Relaxed surfaces of PdTe3 (P-3m1)

Miller indices refer to the conventional cell with roughly a = 4.1 Å, c = 22.3 Å. A slab's termination, or an adsorbate's site, needn't be the most stable one. Unless it was free, the lattice is the bulk crystal's, which may come from another functional.

A (0001) slab (3 Pd and 9 Te atoms), relaxed in RPBE with the first 7 atoms held:
12
Lattice="4.1165 0 0 -2.0583 3.565 0 0 0 33.7876" pbc="T T F"
Te 0 2.377 11.074
Te 2.058 1.188 13.5
Pd 0 0 14.88
Te 0 2.377 16.247
Te 2.058 1.188 18.703
Pd 0 0 20.074
Te 0 2.377 21.444
Te 2.058 1.188 7.202
Te 0 0 9.122
Te 2.058 1.188 24.041
Pd 0 0 25.4
Te 0 2.377 26.769

A (0001) slab with O added as an adsorbate (1 O, 9 Pd and 27 Te atoms), relaxed in RPBE with the first 30 atoms held:
37
Lattice="0 7.1301 0 -6.1748 3.565 0 0 0 33.7876" pbc="T T F"
Te -4.117 2.377 5.769
Te 0 2.377 5.769
Te -2.058 5.942 5.769
Pd 0 0 7.137
Pd -2.058 3.565 7.137
Pd -4.117 7.13 7.137
Te -2.058 1.188 8.496
Te -4.117 4.753 8.496
Te 0 4.753 8.496
Te -4.117 2.377 11.094
Te 0 2.377 11.094
Te -2.058 5.942 11.094
Pd 0 0 12.464
Pd -2.058 3.565 12.464
Pd -4.117 7.13 12.464
Te -2.058 1.188 13.834
Te -4.117 4.753 13.834
Te 0 4.753 13.834
Te -4.117 2.377 16.29
Te 0 2.377 16.29
Te -2.058 5.942 16.29
Pd 0 0 17.658
Pd -2.058 3.565 17.658
Pd -4.117 7.13 17.658
Te -2.058 1.188 19.038
Te -4.117 4.753 19.038
Te 0 4.753 19.038
Te -4.117 2.377 21.463
Te 0 2.377 21.463
Te -2.058 5.942 21.463
Te 0 0.074 23.283
Te -2.098 3.668 23.645
Te -4.077 7.233 23.645
Te 0 4.877 25.331
Te -1.788 1.285 25.564
Te -4.387 4.85 25.564
O 0 1.797 26.458

A (0001) slab with O added as an adsorbate (1 O, 9 Pd and 27 Te atoms), relaxed in RPBE with the first 30 atoms held:
37
Lattice="0 7.1301 0 -6.1748 3.565 0 0 0 33.7876" pbc="T T F"
Te -4.117 2.377 5.769
Te 0 2.377 5.769
Te -2.058 5.942 5.769
Pd 0 0 7.137
Pd -2.058 3.565 7.137
Pd -4.117 7.13 7.137
Te -2.058 1.188 8.496
Te -4.117 4.753 8.496
Te 0 4.753 8.496
Te -4.117 2.377 11.094
Te 0 2.377 11.094
Te -2.058 5.942 11.094
Pd 0 0 12.464
Pd -2.058 3.565 12.464
Pd -4.117 7.13 12.464
Te -2.058 1.188 13.834
Te -4.117 4.753 13.834
Te 0 4.753 13.834
Te -4.117 2.377 16.29
Te 0 2.377 16.29
Te -2.058 5.942 16.29
Pd 0 0 17.658
Pd -2.058 3.565 17.658
Pd -4.117 7.13 17.658
Te -2.058 1.188 19.038
Te -4.117 4.753 19.038
Te 0 4.753 19.038
Te -4.117 2.377 21.463
Te 0 2.377 21.463
Te -2.058 5.942 21.463
Te -4.167 7.159 23.421
Te -2.054 3.506 23.539
Te -6.121 3.591 23.539
Te -4.088 4.81 25.376
Te -2.093 8.265 25.376
Te -0.337 4.948 25.684
O -1.933 5.869 26.337

A (0001) slab with O added as an adsorbate (1 O, 9 Pd and 27 Te atoms), relaxed in RPBE with the first 27 atoms held:
37
Lattice="0 7.1301 0 -6.1748 3.565 0 0 0 33.7876" pbc="T T F"
Te -2.058 1.188 5.952
Te -4.117 4.753 5.952
Te 0 4.753 5.952
Te 0 0 7.872
Te -2.058 3.565 7.872
Te -4.117 7.13 7.872
Te -4.117 2.377 9.824
Te 0 2.377 9.824
Te -2.058 5.942 9.824
Te -2.058 1.188 12.25
Te -4.117 4.753 12.25
Te 0 4.753 12.25
Pd 0 0 13.63
Pd -2.058 3.565 13.63
Pd -4.117 7.13 13.63
Te -4.117 2.377 14.997
Te 0 2.377 14.997
Te -2.058 5.942 14.997
Te -2.058 1.188 17.453
Te -4.117 4.753 17.453
Te 0 4.753 17.453
Pd 0 0 18.824
Pd -2.058 3.565 18.824
Pd -4.117 7.13 18.824
Te -4.117 2.377 20.194
Te 0 2.377 20.194
Te -2.058 5.942 20.194
Te -1.822 1.052 22.534
Te -3.914 4.76 23.016
Te -6.079 8.139 23.016
Pd -6.081 3.511 24.146
Pd -1.982 3.366 24.251
Pd -3.906 7.164 24.251
Te -4.073 2.352 25.573
Te -0.239 2.071 25.777
Te -1.913 6.301 25.777
O -1.505 0.869 26.889

A (0001) slab (9 Pd and 27 Te atoms), relaxed in RPBE with the first 30 atoms held:
36
Lattice="0 7.1301 0 -6.1748 3.565 0 0 0 33.7876" pbc="T T F"
Te -4.117 2.377 5.769
Te 0 2.377 5.769
Te -2.058 5.942 5.769
Pd 0 0 7.137
Pd -2.058 3.565 7.137
Pd -4.117 7.13 7.137
Te -2.058 1.188 8.496
Te -4.117 4.753 8.496
Te 0 4.753 8.496
Te -4.117 2.377 11.094
Te 0 2.377 11.094
Te -2.058 5.942 11.094
Pd 0 0 12.464
Pd -2.058 3.565 12.464
Pd -4.117 7.13 12.464
Te -2.058 1.188 13.834
Te -4.117 4.753 13.834
Te 0 4.753 13.834
Te -4.117 2.377 16.29
Te 0 2.377 16.29
Te -2.058 5.942 16.29
Pd 0 0 17.658
Pd -2.058 3.565 17.658
Pd -4.117 7.13 17.658
Te -2.058 1.188 19.038
Te -4.117 4.753 19.038
Te 0 4.753 19.038
Te -4.117 2.377 21.463
Te 0 2.377 21.463
Te -2.058 5.942 21.463
Te -2.058 3.563 23.417
Te -4.117 7.128 23.417
Te 0 7.128 23.415
Te -2.058 1.188 25.336
Te -4.117 4.753 25.336
Te 0 4.756 25.336

A (0001) slab with OH added as an adsorbate (1 H, 1 O, 9 Pd and 27 Te atoms), relaxed in RPBE with the first 27 atoms held:
38
Lattice="0 7.1301 0 -6.1748 3.565 0 0 0 33.7876" pbc="T T F"
Te -2.058 1.188 5.952
Te -4.117 4.753 5.952
Te 0 4.753 5.952
Te 0 0 7.872
Te -2.058 3.565 7.872
Te -4.117 7.13 7.872
Te -4.117 2.377 9.824
Te 0 2.377 9.824
Te -2.058 5.942 9.824
Te -2.058 1.188 12.25
Te -4.117 4.753 12.25
Te 0 4.753 12.25
Pd 0 0 13.63
Pd -2.058 3.565 13.63
Pd -4.117 7.13 13.63
Te -4.117 2.377 14.997
Te 0 2.377 14.997
Te -2.058 5.942 14.997
Te -2.058 1.188 17.453
Te -4.117 4.753 17.453
Te 0 4.753 17.453
Pd 0 0 18.824
Pd -2.058 3.565 18.824
Pd -4.117 7.13 18.824
Te -4.117 2.377 20.194
Te 0 2.377 20.194
Te -2.058 5.942 20.194
Te -6.147 8.094 22.67
Te -4.122 4.66 22.887
Te -1.988 8.227 22.865
Pd -6.15 10.531 24.134
Pd -2.015 3.508 24.192
Pd -4.1 7.077 24.179
Te -2.031 5.901 25.52
Te -4.096 9.462 25.521
Te -6.145 6.039 25.662
O -0.132 3.7 27.33
H -5.51 7.12 27.873

A (0001) slab with OH added as an adsorbate (1 H, 1 O, 9 Pd and 27 Te atoms), relaxed in RPBE with the first 30 atoms held:
38
Lattice="0 7.1301 0 -6.1748 3.565 0 0 0 33.7876" pbc="T T F"
Te -4.117 2.377 5.769
Te 0 2.377 5.769
Te -2.058 5.942 5.769
Pd 0 0 7.137
Pd -2.058 3.565 7.137
Pd -4.117 7.13 7.137
Te -2.058 1.188 8.496
Te -4.117 4.753 8.496
Te 0 4.753 8.496
Te -4.117 2.377 11.094
Te 0 2.377 11.094
Te -2.058 5.942 11.094
Pd 0 0 12.464
Pd -2.058 3.565 12.464
Pd -4.117 7.13 12.464
Te -2.058 1.188 13.834
Te -4.117 4.753 13.834
Te 0 4.753 13.834
Te -4.117 2.377 16.29
Te 0 2.377 16.29
Te -2.058 5.942 16.29
Pd 0 0 17.658
Pd -2.058 3.565 17.658
Pd -4.117 7.13 17.658
Te -2.058 1.188 19.038
Te -4.117 4.753 19.038
Te 0 4.753 19.038
Te -4.117 2.377 21.463
Te 0 2.377 21.463
Te -2.058 5.942 21.463
Te -0.033 0.124 23.412
Te -4.172 7.187 23.404
Te -2.19 3.685 23.587
Te -0.088 4.823 25.319
Te -2.158 8.367 25.312
Te -4.314 4.815 25.687
O -5.643 5.256 27.212
H -5.71 6.229 27.281
